Relaxed structures from a DFT study of interstitial La in LaSi2 (I41/amd)

They can include metastable forms and reference structures, such as a clean host or a free molecule. Learned potentials proposed many of the starting structures, and made any amorphous part.

A periodic cell (La33Si64), relaxed in r2SCAN:
97
Lattice="8.7528 -8.7528 0 -8.7528 -8.7528 0 0 0 -13.6957" pbc="T T T"
La 2.053 -15.271 -13.661
La 2.243 -10.967 -13.68
La 2.134 -2.245 -13.69
La -2.186 -11.3 -13.494
La -2.705 -6.242 -13.518
Si -0.081 -8.874 -12.665
Si -4.359 -13.138 -12.486
Si 0.031 -13.14 -12.489
Si 4.215 -13.023 -12.477
Si -4.393 -8.787 -12.542
Si 4.46 -8.78 -12.482
Si -0.046 -4.387 -12.545
Si -0.005 -0.039 -12.473
Si 0.007 -6.644 -11.618
Si -0.035 -15.33 -11.409
Si -4.433 -10.944 -11.419
Si 0.05 -10.947 -11.418
Si 4.395 -10.919 -11.401
Si 4.487 -6.583 -11.373
Si -0.032 -2.244 -11.435
Si -4.569 -6.611 -11.334
La -2.193 -8.748 -10.319
La 2.178 -8.739 -10.324
La -2.222 -4.414 -10.282
La 2.164 -4.428 -10.306
La -2.173 -13.14 -10.227
La 2.148 -13.129 -10.215
La -6.608 -8.786 -10.236
La 6.59 -8.776 -10.229
Si -0.002 -6.584 -9.18
Si -0.002 -15.322 -9.084
Si 4.378 -10.96 -9.085
Si -4.381 -10.934 -9.091
Si 0 -10.92 -9.088
Si 4.391 -6.561 -9.071
Si -0.002 -2.241 -9.106
Si -4.398 -6.594 -9.04
Si 2.181 -6.581 -8.061
Si -2.174 -15.316 -8.002
Si -2.183 -10.921 -8.03
Si 2.193 -10.911 -8.046
Si -6.583 -6.586 -7.989
Si -2.167 -6.583 -8.042
Si -2.182 -2.243 -8.034
Si 2.185 -2.232 -8.029
La -4.354 -13.114 -6.867
La 0.014 -13.107 -6.859
La 4.42 -8.765 -6.893
La 0.013 -8.741 -6.878
La -4.373 -4.399 -6.86
La 0.02 -4.423 -6.872
La 0.005 -0.03 -6.872
La -4.374 -8.768 -6.837
Si -2.145 -15.271 -5.684
Si 2.156 -15.318 -5.672
Si 2.247 -10.95 -5.732
Si -2.173 -10.838 -5.688
Si -2.192 -6.656 -5.699
Si 2.287 -6.563 -5.737
Si -2.158 -2.25 -5.714
Si 2.18 -2.209 -5.703
Si 2.237 -8.758 -4.718
Si 6.592 -8.767 -4.676
Si 2.196 -13.122 -4.622
Si -2.163 -13.027 -4.628
Si -6.582 -8.763 -4.638
Si -2.177 -4.464 -4.626
Si 2.224 -4.381 -4.619
Si -2.169 -8.74 -4.469
La 4.45 -10.981 -3.493
La 0.114 -10.943 -3.491
La 0.119 -6.543 -3.516
La 4.494 -6.517 -3.469
La -0.024 -2.252 -3.451
La -0.028 -15.287 -3.441
La -4.426 -10.927 -3.444
La -4.464 -6.554 -3.436
Si 2.638 -8.764 -2.436
Si 6.623 -8.768 -2.353
Si -2.142 -13.074 -2.284
Si 2.14 -13.118 -2.286
Si -6.823 -8.771 -2.328
Si -2.264 -4.401 -2.288
Si 2.269 -4.382 -2.282
La -2.069 -8.789 -1.429
Si 0.717 -8.793 -1.271
Si -4.307 -13.106 -1.168
Si 4.255 -13.046 -1.179
Si 0.009 -4.373 -1.217
Si 0.014 -13.107 -1.147
Si 4.598 -8.788 -1.122
Si 8.657 -8.782 -1.104
Si -4.851 -8.691 -1.145
Si -0.124 -6.728 -0.585
La -2.135 -15.295 -0.002
La 2.605 -6.588 -0.008
La -2.198 -2.224 -0.013

A periodic cell (La33Si64), relaxed in r2SCAN:
97
Lattice="8.7528 -8.7528 0 -8.7528 -8.7528 0 0 0 -13.6957" pbc="T T T"
La 2.27 -11.001 -13.67
La -6.504 -10.905 -13.692
La -6.503 -6.655 -13.676
La -2.217 -6.673 -13.66
La 2.227 -6.595 -13.672
La 6.606 -6.606 -13.69
La -1.862 -11.35 -13.393
Si -4.339 -4.349 -12.554
Si 0.184 -13.287 -12.473
Si -4.333 -13.148 -12.51
Si 4.404 -8.759 -12.514
Si 0.035 -4.412 -12.533
Si 0.018 -0.034 -12.51
Si 0.059 -8.817 -12.437
Si -4.647 -8.574 -11.939
Si 0.024 -6.599 -11.458
Si 0.02 -2.216 -11.467
Si 0.039 -15.395 -11.393
Si 4.43 -10.947 -11.442
Si 4.408 -6.567 -11.425
Si 0.181 -10.992 -11.33
Si -4.321 -10.934 -11.338
Si -4.301 -6.382 -11.336
La 6.568 -8.757 -10.267
La 2.218 -4.385 -10.281
La -2.139 -4.35 -10.31
La -2.13 -13.155 -10.218
La 2.253 -13.12 -10.22
La -2.155 -8.8 -10.209
La 2.255 -8.751 -10.238
La -6.714 -8.792 -10.088
Si -0.025 -15.287 -9.068
Si 4.397 -10.938 -9.108
Si 0.055 -6.572 -9.137
Si 4.392 -6.55 -9.092
Si -0.015 -2.223 -9.132
Si -4.364 -11.02 -8.997
Si 0.025 -10.957 -9.024
Si -4.394 -6.54 -9.034
Si -2.16 -6.535 -8.143
Si 2.152 -15.28 -8.016
Si 2.218 -10.935 -8.008
Si 2.216 -6.553 -8.022
Si 6.554 -6.565 -7.991
Si 2.172 -2.261 -8.018
Si -2.188 -2.2 -8.033
Si -2.184 -10.965 -7.925
La 4.392 -13.077 -6.872
La -4.395 -8.756 -6.884
La 4.388 -8.753 -6.85
La 8.675 -8.77 -6.891
La 0.028 -8.738 -6.871
La 0 -4.383 -6.906
La -0.018 -13.112 -6.814
La 4.357 -4.401 -6.793
Si -2.128 -6.412 -5.853
Si 2.108 -15.302 -5.723
Si 2.255 -10.926 -5.691
Si 6.553 -10.935 -5.703
Si 2.186 -6.601 -5.688
Si 6.545 -6.553 -5.66
Si 2.036 -2.242 -5.719
Si -2.192 -10.841 -5.561
Si -6.654 -8.756 -4.751
Si -2.189 -8.444 -4.829
Si -2.199 -13.102 -4.561
Si 2.207 -13.115 -4.623
Si 2.209 -8.761 -4.582
Si 6.557 -8.757 -4.609
Si 2.085 -4.452 -4.591
Si -2.15 -4.335 -4.62
La -4.374 -6.36 -3.718
La -4.75 -11.06 -3.549
La -0.033 -15.326 -3.446
La 0.298 -11.102 -3.427
La 4.408 -10.948 -3.418
La 0.013 -6.603 -3.444
La 4.369 -6.574 -3.407
La -0.08 -2.25 -3.429
La -2.283 -9.74 -2.427
Si -6.818 -8.848 -2.441
Si 2.265 -13.21 -2.268
Si 6.565 -8.758 -2.273
Si -2.177 -4.484 -2.267
Si -2.125 -13.076 -2.222
Si 2.221 -8.782 -2.241
Si 2.146 -4.43 -2.24
Si -4.687 -8.347 -1.806
Si -4.333 -4.433 -1.187
Si -0.02 -4.433 -1.162
Si 4.389 -4.389 -1.169
Si 0.13 -13.253 -1.13
Si 0.081 -8.774 -1.09
Si 4.382 -8.768 -1.149
Si 8.708 -8.76 -1.147
Si -3.821 -9.402 -0.079
La -2.176 -2.207 -0.022
